Relaxed surfaces of GdTaO4 (I41/a)

Miller indices refer to the conventional cell with roughly a = 5.2 Å, c = 11.2 Å. A slab's termination, or an adsorbate's site, needn't be the most stable one. Unless it was free, the lattice is the bulk crystal's, which may come from another functional.

A (001) slab (4 Gd, 16 O and 4 Ta atoms), relaxed in r2SCAN:
24
Lattice="5.2503 0 0 0 5.2503 0 0 0 25.7091" pbc="T T F"
O 4.248 0.155 7.781
O 1.002 2.471 7.781
Gd 2.625 3.938 8.698
Ta 0 1.313 8.791
O 1.352 0.266 9.664
O 3.898 2.359 9.664
O 1.259 2.937 10.479
O 3.991 4.938 10.479
Gd 2.625 1.313 11.463
Ta 0 3.938 11.453
O 4.32 2.653 12.45
O 0.93 5.223 12.45
O 1.695 2.653 13.259
O 3.555 5.222 13.259
Gd 0 1.313 14.246
Ta 2.625 3.938 14.256
O 3.884 2.937 15.23
O 1.366 4.939 15.23
O 3.978 0.266 16.045
O 1.273 2.359 16.045
Ta 2.625 1.313 16.918
Gd 0 3.938 17.011
O 1.623 0.155 17.928
O 3.627 2.47 17.928

A (114) slab (10 Gd, 40 O and 10 Ta atoms), relaxed in r2SCAN:
60
Lattice="7.4251 0 0 3.7126 9.2746 0 0 0 28.8624" pbc="T T F"
O 6.746 1.836 8.108
Gd 4.694 1.822 9.421
Ta 7.972 1.773 9.449
O 2.394 2.517 9.435
O 7.849 4.411 9.701
O 4.47 9.251 9.712
O 4.773 4.235 9.768
O 8.252 8.891 9.867
Gd 2.584 4.644 10.462
O 6.556 2.224 10.64
Ta 6.327 4.959 10.608
O 6.342 6.813 10.612
Ta 8.265 8.109 11.522
O 8.84 6.305 11.616
O 4.178 1.686 11.746
Gd 4.695 8.15 11.658
O 4.282 5.769 12.049
O 1.171 1.185 12.099
O 9.843 8.886 12.201
O 6.61 4.354 12.384
O 2.374 3.757 12.465
O 6.771 8.581 12.645
Ta 2.7 1.925 12.844
Gd 6.414 1.923 12.814
Ta 4.673 5.119 13.775
Gd 8.359 5.127 13.822
O 4.792 3.24 13.977
O 4.312 7.895 14.084
O 8.147 2.777 14.268
O 8.646 7.375 14.378
O 6.202 5.942 14.485
O 2.987 1.266 14.594
O 3.112 5.423 14.778
O 6.344 0.803 14.887
Gd 6.489 8.19 15.039
Ta 10.175 8.199 15.087
Ta 1.009 2.118 16.017
Gd 4.721 2.12 16.047
O 8.076 4.737 16.217
O 1.336 0.286 16.397
O 8.238 8.964 16.478
O 5.004 4.432 16.662
O 2.539 2.859 16.76
O 3.141 7.548 16.813
O 6.957 2.359 17.116
Gd 2.727 5.167 17.204
O 6.008 7.012 17.249
Ta 6.582 5.209 17.34
O 4.578 1.82 18.221
O 8.505 6.505 18.252
Ta 8.519 8.36 18.254
Gd 4.836 8.674 18.399
O 6.596 4.428 18.996
O 10.073 9.083 19.094
O 2.95 4.064 19.15
O 6.997 8.911 19.16
O 1.313 1.526 19.428
Gd 6.441 2.222 19.44
Ta 3.162 2.267 19.413
O 4.388 2.205 20.755

A (101) slab (6 Gd, 24 O and 6 Ta atoms), relaxed in r2SCAN:
36
Lattice="5.2503 0 0 -2.6252 6.1464 0 0 0 28.574" pbc="T T F"
O 0.735 3.15 7.614
Gd 4.515 1.388 8.045
O 2.848 5.439 8.244
O 0.304 5.925 8.526
Ta 1.675 4.061 8.9
O 3.053 2.724 9.143
O 0.442 1.378 9.844
Ta -0.969 6.047 9.95
O 0.486 4.173 10.437
O 3.134 4.806 10.861
O 2.816 0.643 11.226
Gd 4.114 2.647 11.319
Gd 1.43 5.217 12.486
O 0.114 1.06 12.561
O 2.419 3.023 12.972
O -0.232 3.693 13.244
Ta 1.359 1.659 13.797
O 2.609 0.303 14.036
O 2.637 5.258 14.533
Ta -1.363 3.901 14.773
O 0.228 1.868 15.325
O 2.827 2.537 15.596
O -0.119 4.5 16.009
Gd 3.816 0.344 16.083
Gd 1.132 2.914 17.251
O 2.43 4.917 17.343
O 2.112 0.755 17.708
O -0.491 1.388 18.132
Ta -1.659 5.66 18.619
O -0.446 4.182 18.725
O 2.193 2.836 19.427
Ta 3.573 1.5 19.67
O 2.318 5.782 20.043
O 2.399 0.121 20.326
Gd 0.732 4.172 20.524
O -0.738 2.411 20.956

A (112) slab (8 Gd, 32 O and 8 Ta atoms), relaxed in r2SCAN:
48
Lattice="6.6835 0 0 0 7.4251 0 0 0 28.3517" pbc="T T F"
O 2.613 6.092 7.875
O 5.669 6.781 8.819
O 1.384 1.044 9.032
O 5.341 2.54 9.04
Ta 6.274 0.934 9.552
Ta 2.824 6.457 9.569
Gd 3.01 2.598 9.658
Gd 6.088 4.724 9.692
O 3.82 4.859 10.078
O 3.757 0.635 10.269
O 1.197 5.981 10.407
O 0.894 3.108 10.709
O 6.277 0.696 11.426
O 3.503 2.943 11.832
O 5.807 4.922 11.941
O 3.204 6.267 12.392
Ta 0.871 2.746 12.566
Ta 4.062 4.61 12.564
Gd 4.242 0.889 12.666
Gd 0.856 6.5 12.668
O 1.844 1.199 12.939
O 1.609 4.318 13.315
O 5.898 2.498 13.38
O 5.603 6.824 13.956
O 4.137 4.315 14.396
O 3.842 1.215 14.973
O 1.447 6.82 15.037
O 1.212 2.514 15.414
Gd 5.498 2.825 15.686
Gd 2.2 4.639 15.683
Ta 2.184 0.966 15.786
Ta 5.677 6.528 15.788
O 6.536 4.871 15.961
O 3.932 6.217 16.411
O 6.236 0.77 16.52
O 3.463 3.018 16.926
O 2.162 0.605 17.643
O 1.859 5.157 17.945
O 5.982 3.079 18.083
O 5.92 6.28 18.275
Gd 0.046 1.116 18.693
Gd 3.651 6.415 18.66
Ta 3.465 2.78 18.8
Ta 0.233 4.682 18.783
O 4.398 1.174 19.313
O 1.672 2.67 19.32
O 4.07 4.359 19.533
O 0.443 5.045 20.477

A (001) slab (6 Gd, 24 O and 6 Ta atoms), relaxed in r2SCAN with the first 16 atoms held:
36
Lattice="5.2503 0 0 0 5.2503 0 0 0 31.2666" pbc="T T F"
O 4.332 2.643 12.462
O 0.919 5.233 12.462
O 1.707 2.643 13.248
O 3.544 5.233 13.248
Gd 0 1.313 14.244
Ta 2.625 3.938 14.244
O 3.92 3.019 15.24
O 1.33 4.856 15.24
O 3.92 0.394 16.026
O 1.33 2.231 16.026
Ta 2.625 1.313 17.023
Gd 0 3.938 17.023
O 1.707 0.017 18.019
O 3.544 2.608 18.019
O 4.332 0.017 18.805
O 0.919 2.608 18.805
O 4.249 0.153 7.783
O 1.002 2.472 7.783
Gd 2.625 3.938 8.702
Ta 0 1.313 8.792
O 1.353 0.27 9.667
O 3.897 2.355 9.667
O 1.259 2.946 10.484
O 3.992 4.93 10.484
Gd 2.625 1.313 11.463
Ta 0 3.938 11.464
Ta 0 1.313 19.803
Gd 2.625 3.938 19.804
O 1.259 0.32 20.783
O 3.992 2.305 20.783
O 1.353 2.895 21.6
O 3.897 4.98 21.6
Ta 0 3.938 22.475
Gd 2.625 1.313 22.564
O 4.248 2.778 23.483
O 1.002 5.097 23.483
